Relaxed structures: GaAs/GaAs0.625P0.375 on GaAs0.625P0.375(001)

Each layer is strained to the substrate's lattice, and an alloy is one quasirandom cell.

A superlattice of the two layers (As41Ga48P7), relaxed in r2SCAN:
96
Lattice="7.8772 0 0 0 7.8772 0 0 0 33.8591" pbc="T T T"
Ga 0 3.942 0.731
Ga 3.939 3.976 0.703
Ga 3.939 7.841 0.711
Ga 0 7.874 0.74
As 1.977 3.945 2.145
As 5.901 3.945 2.145
As 1.977 7.87 2.15
As 5.9 7.87 2.15
Ga 1.979 1.97 3.567
Ga 5.898 1.97 3.567
Ga 1.97 5.906 3.58
Ga 5.907 5.906 3.58
As 0 1.969 4.987
As 3.939 1.97 5.003
As 0 5.907 5.003
As 3.939 5.907 5.006
Ga 0 0.003 6.422
Ga 3.939 0 6.428
Ga 0 3.935 6.422
Ga 3.939 3.938 6.429
As 1.968 0.001 7.852
As 5.909 0.001 7.852
As 1.968 3.937 7.852
As 5.909 3.937 7.852
Ga 1.969 1.969 9.278
Ga 5.908 1.969 9.278
Ga 1.969 5.907 9.277
Ga 5.908 5.907 9.277
As 0 1.969 10.703
As 3.939 1.969 10.703
As 0 5.907 10.703
As 3.939 5.907 10.705
Ga 3.939 0.001 12.13
Ga 0 3.938 12.129
Ga 3.939 3.936 12.132
Ga 0 7.876 12.127
As 1.967 0.001 13.553
As 5.91 0.001 13.553
As 1.967 3.936 13.557
As 5.91 3.936 13.557
Ga 1.96 1.966 14.985
Ga 5.917 1.966 14.985
Ga 1.97 5.91 14.976
Ga 5.907 5.91 14.976
As 0 1.964 16.426
As 3.939 1.965 16.398
As 0 5.911 16.4
As 3.939 5.911 16.4
Ga 3.939 0.001 17.829
Ga 3.939 3.937 17.814
Ga 0 3.952 17.833
Ga 0 7.862 17.85
As 1.978 3.947 19.244
As 5.9 3.947 19.244
As 1.978 7.868 19.27
As 5.899 7.868 19.27
Ga 1.971 1.981 20.665
Ga 5.906 1.981 20.665
Ga 2.013 5.894 20.699
Ga 5.864 5.894 20.699
As 0 1.992 22.087
As 3.939 1.988 22.086
As 0 5.889 22.082
P 3.939 5.886 22.071
Ga 3.939 7.823 23.415
Ga 0 3.944 23.547
Ga 3.939 3.991 23.497
Ga 0 7.876 23.467
P 1.985 3.956 24.856
P 5.893 3.956 24.856
As 1.986 7.864 24.856
As 5.891 7.864 24.856
Ga 2.02 2.018 26.208
Ga 5.857 2.018 26.208
Ga 1.972 5.863 26.253
Ga 5.905 5.863 26.253
As 0 1.986 27.584
P 3.939 1.988 27.58
P 0 5.889 27.579
P 3.939 5.891 27.58
Ga 3.939 3.941 28.924
Ga 0 7.822 28.936
Ga 3.939 7.876 28.888
Ga 0 3.991 28.974
As 1.986 7.859 30.342
As 5.891 7.859 30.342
As 1.986 3.957 30.369
As 5.891 3.957 30.369
Ga 1.97 1.963 31.749
Ga 5.907 1.963 31.749
Ga 2.029 5.914 31.808
Ga 5.848 5.914 31.808
As 0 1.965 33.173
As 3.939 1.965 33.174
As 0 5.913 33.171
P 3.939 5.912 33.198
